Relaxed surfaces of CaZnAs2Mg (P3m1)

Miller indices refer to the conventional cell with roughly a = 4.2 Å, c = 7.1 Å. A slab's termination, or an adsorbate's site, needn't be the most stable one. Unless it was free, the lattice is the bulk crystal's, which may come from another functional.

A (10-11) slab (10 As, 5 Ca, 5 Mg and 5 Zn atoms), relaxed in r2SCAN with the first 11 atoms held:
25
Lattice="4.2397 0 0 2.1199 7.952 0 0 0 29.9699" pbc="T T F"
Ca 2.12 4.561 11.736
As 4.24 2.402 11.992
Mg 2.12 1.09 12.689
Zn 4.24 6.305 14.024
As 2.12 5.014 14.732
Ca 4.24 2.866 14.993
As 2.12 0.707 15.249
Mg 2.12 7.347 15.946
Zn 2.12 4.609 17.281
As 4.24 3.318 17.988
Ca 2.12 1.171 18.25
Zn 2.12 1.707 8.025
As 4.238 0.415 8.221
Ca 4.24 6.224 8.534
As 2.122 4.107 8.588
Mg 4.241 2.883 9.453
Zn 4.239 0.065 10.756
As 4.237 6.707 11.479
As 2.122 6.93 18.524
Mg 4.241 5.611 19.288
Zn 4.24 2.811 20.47
As 2.119 1.617 21.262
Ca 2.12 7.46 21.441
As 4.241 5.322 21.916
Mg 2.121 3.97 22.226

A (11-20) slab (12 As, 6 Ca, 6 Mg and 6 Zn atoms), relaxed in r2SCAN:
30
Lattice="7.0536 0 0 0 7.3434 0 0 0 25.6193" pbc="T T F"
As 5.135 4.988 7.368
As 1.793 2.398 7.484
Mg 4.363 2.548 7.529
Ca 0.051 7.286 7.696
Zn 2.735 4.66 7.935
Ca 7.034 3.684 9.521
As 5.283 1.231 9.556
Zn 2.561 1.284 9.588
Mg 4.442 6.13 9.612
As 1.775 6.14 9.695
As 1.786 2.454 11.745
Mg 4.417 2.457 11.708
Ca 0 0.011 11.795
Zn 2.608 4.888 11.803
As 5.246 4.912 11.767
Zn 2.608 1.217 13.816
Ca 0 3.683 13.825
As 5.246 1.241 13.852
As 1.786 6.126 13.874
Mg 4.417 6.128 13.911
As 1.775 2.468 15.924
Mg 4.442 2.458 16.007
Zn 2.561 4.956 16.032
Ca 7.034 0.013 16.098
As 5.283 4.903 16.063
Zn 2.735 0.988 17.684
Ca 0.051 3.614 17.923
As 1.793 6.07 18.135
Mg 4.363 6.22 18.09
As 5.135 1.317 18.252

A (0001) slab (4 As, 2 Ca, 2 Mg and 2 Zn atoms), relaxed in r2SCAN with the first 4 atoms held:
10
Lattice="4.2397 0 0 -2.1199 3.6717 0 0 0 27.315" pbc="T T F"
As 2.12 1.224 11.933
Zn 0 2.448 12.751
Mg 2.12 1.224 14.564
As 0 2.448 15.405
Mg 2.12 1.224 7.63
As 0 2.448 8.295
Ca 0 0 10.159
Ca 0 0 17.191
As 2.12 1.224 19.103
Zn 0 2.448 19.455

A (10-12) slab (12 As, 6 Ca, 6 Mg and 6 Zn atoms), relaxed in r2SCAN with the first 10 atoms held:
30
Lattice="4.2397 0 0 0 10.1823 0 0 0 28.6246" pbc="T T F"
As 2.12 7.645 12.597
Mg 0 6.179 12.838
Ca 0 9.773 13.045
Zn 0 3.158 13.226
As 2.12 1.709 13.484
As 0 4.997 15.141
Mg 2.12 3.531 15.381
Ca 2.12 7.125 15.589
Zn 2.12 0.51 15.77
As 0 9.243 16.028
As 2.12 2.822 7.452
Mg 0 1.466 7.678
Ca 0 4.752 7.957
As 2.12 6.918 8.381
Zn 0 8.138 8.598
As 0 0.068 9.929
Mg 2.12 8.829 10.324
Ca 2.12 2.267 10.414
Zn 2.12 5.775 10.687
As 0 4.348 10.963
As 2.12 2.309 17.675
Mg 0 0.846 17.988
Ca 0 4.444 18.111
Zn 0 8.062 18.295
As 2.12 6.651 18.591
Mg 2.12 8.504 20.377
As 0 9.876 20.37
Zn 2.12 5.048 20.53
Ca 2.12 1.92 20.665
As 0 3.984 21.096
